Relaxed crystal structures

Li3GaH6 (R-3), relaxed in r2SCAN:
{"group": "R-3", "cell": {"a": 8.026, "c": 9.403}, "sites": [["Ga", "3a", 0, 0, 0], ["Ga", "3b", 0, 0, 0.5], ["Li", "18f", 0.954, 0.2243, 0.2961], ["H", "18f", 0.8299, 0.8059, 0.1017], ["H", "18f", 0.1625, 0.1844, 0.3884]]}

Ga(NH3)H3 (Pmn21), relaxed in r2SCAN:
{"group": "Pmn2_1", "cell": {"a": 5.558, "b": 5.727, "c": 5.671}, "sites": [["Ga", "2a", 0, 0.2022, 0], ["N", "2a", 0, 0.2433, 0.3565], ["H", "2a", 0, 0.4151, 0.4029], ["H", "4b", 0.1491, 0.1689, 0.4294], ["H", "2a", 0, 0.9275, -0.0266], ["H", "4b", 0.2405, 0.317, 0.9185]]}
